Relaxed surfaces of V3Ni9Cu2 (Cmmm)

Miller indices refer to the conventional cell with roughly a = 3.5 Å, b = 25.2 Å, c = 3.5 Å. A slab's termination, or an adsorbate's site, needn't be the most stable one. Unless it was free, the lattice is the bulk crystal's, which may come from another functional.

A (010) slab (4 Cu, 18 Ni and 6 V atoms), relaxed in RPBE:
28
Lattice="5.0387 0 0 -0.1029 5.0377 0 0 0 25.5636" pbc="T T F"
Cu 1.235 1.259 7.271
Cu 3.702 3.778 7.271
Ni 3.754 1.259 7.437
Ni 1.183 3.778 7.437
Ni 2.468 2.518 9.124
Ni -0.102 5.037 9.124
V -0.051 2.518 9.167
V 2.417 5.037 9.167
Ni 1.235 1.259 10.955
Ni 3.754 1.259 10.959
Ni 1.183 3.778 10.959
Ni 3.702 3.778 10.955
Ni -0.051 2.518 12.782
V 2.468 2.518 12.782
V -0.102 5.037 12.782
Ni 2.417 5.037 12.782
Ni 1.235 1.259 14.609
Ni 3.754 1.259 14.605
Ni 1.183 3.778 14.605
Ni 3.702 3.778 14.609
V -0.051 2.518 16.396
Ni 2.469 2.518 16.44
Ni -0.102 5.037 16.44
V 2.417 5.037 16.396
Ni 3.754 1.259 18.126
Ni 1.183 3.778 18.126
Cu 1.235 1.259 18.293
Cu 3.702 3.778 18.293

A (010) slab with O added as an adsorbate (4 Cu, 18 Ni, 1 O and 6 V atoms), relaxed in RPBE with the first 20 atoms held:
29
Lattice="5.0387 0 0 -0.1029 5.0377 0 0 0 25.5636" pbc="T T F"
Cu 1.235 1.259 6.021
Cu 3.702 3.778 6.021
Ni 3.754 1.259 6.187
Ni 1.183 3.778 6.187
V -0.051 2.518 7.917
Ni 2.468 2.518 7.874
Ni -0.102 5.037 7.874
V 2.417 5.037 7.917
Ni 1.235 1.259 9.705
Ni 3.754 1.259 9.709
Ni 1.183 3.778 9.709
Ni 3.702 3.778 9.705
Ni -0.051 2.518 11.532
V 2.468 2.518 11.532
V -0.102 5.037 11.532
Ni 2.417 5.037 11.532
Ni 1.235 1.259 13.359
Ni 3.754 1.259 13.355
Ni 1.183 3.778 13.355
Ni 3.702 3.778 13.359
V -0.051 2.518 15.128
Ni -0.102 5.037 15.082
V 2.417 5.037 15.128
Ni 2.468 2.518 15.312
Ni 3.869 1.146 16.944
Ni 1.067 3.891 16.945
Cu 1.312 1.338 17.11
Cu 3.625 3.698 17.11
O -0.103 5.037 17.972

A (010) slab with O added as an adsorbate (4 Cu, 18 Ni, 1 O and 6 V atoms), relaxed in RPBE with the first 20 atoms held:
29
Lattice="5.0387 0 0 -0.1029 5.0377 0 0 0 25.5636" pbc="T T F"
Cu 1.235 1.259 6.021
Cu 3.702 3.778 6.021
Ni 3.754 1.259 6.187
Ni 1.183 3.778 6.187
V -0.051 2.518 7.917
Ni 2.468 2.518 7.874
Ni -0.102 5.037 7.874
V 2.417 5.037 7.917
Ni 1.235 1.259 9.705
Ni 3.754 1.259 9.709
Ni 1.183 3.778 9.709
Ni 3.702 3.778 9.705
Ni -0.051 2.518 11.532
V 2.468 2.518 11.532
V -0.102 5.037 11.532
Ni 2.417 5.037 11.532
Ni 1.235 1.259 13.359
Ni 3.754 1.259 13.355
Ni 1.183 3.778 13.355
Ni 3.702 3.778 13.359
Ni 2.469 2.518 15.147
Ni -0.102 5.037 15.147
V 2.417 5.037 15.124
V -0.051 2.518 15.215
Ni 3.665 1.168 16.961
Ni 1.272 3.868 16.961
Cu 1.332 1.163 17.126
Cu 3.605 3.873 17.126
O -0.051 2.518 17.201

A (010) slab with CO added as an adsorbate (1 C, 4 Cu, 18 Ni, 1 O and 6 V atoms), relaxed in RPBE with the first 20 atoms held:
30
Lattice="5.0387 0 0 -0.1029 5.0377 0 0 0 25.5636" pbc="T T F"
Cu 1.235 1.259 6.021
Cu 3.702 3.778 6.021
Ni 3.754 1.259 6.187
Ni 1.183 3.778 6.187
V -0.051 2.518 7.917
Ni 2.468 2.518 7.874
Ni -0.102 5.037 7.874
V 2.417 5.037 7.917
Ni 1.235 1.259 9.705
Ni 3.754 1.259 9.709
Ni 1.183 3.778 9.709
Ni 3.702 3.778 9.705
Ni -0.051 2.518 11.532
V 2.468 2.518 11.532
V -0.102 5.037 11.532
Ni 2.417 5.037 11.532
Ni 1.235 1.259 13.359
Ni 3.754 1.259 13.355
Ni 1.183 3.778 13.355
Ni 3.702 3.778 13.359
Ni 5.002 0.036 15.189
V -0.031 2.54 15.156
Ni 2.506 2.482 15.19
V 2.395 5.016 15.153
Ni 1.184 3.78 16.852
Cu 1.232 1.262 17.049
Cu 3.703 3.777 17.05
Ni 3.751 1.258 17.054
C 3.741 1.214 18.837
O 3.739 1.187 19.997

A (010) slab with CO added as an adsorbate (1 C, 4 Cu, 18 Ni, 1 O and 6 V atoms), relaxed in RPBE with the first 20 atoms held:
30
Lattice="5.0387 0 0 -0.1029 5.0377 0 0 0 25.5636" pbc="T T F"
Cu 1.235 1.259 6.021
Cu 3.702 3.778 6.021
Ni 3.754 1.259 6.187
Ni 1.183 3.778 6.187
V -0.051 2.518 7.917
Ni 2.468 2.518 7.874
Ni -0.102 5.037 7.874
V 2.417 5.037 7.917
Ni 1.235 1.259 9.705
Ni 3.754 1.259 9.709
Ni 1.183 3.778 9.709
Ni 3.702 3.778 9.705
Ni -0.051 2.518 11.532
V 2.468 2.518 11.532
V -0.102 5.037 11.532
Ni 2.417 5.037 11.532
Ni 1.235 1.259 13.359
Ni 3.754 1.259 13.355
Ni 1.183 3.778 13.355
Ni 3.702 3.778 13.359
V 2.52 0 15.133
V -0.051 2.519 15.076
Ni 0.001 0.001 15.216
Ni 2.468 2.519 15.216
Ni 4.029 1.54 17.027
Ni 0.912 3.501 17.027
Cu 1.465 1.036 17.116
Cu 3.475 4.003 17.115
C -0.046 2.52 18.401
O -0.046 2.52 19.586
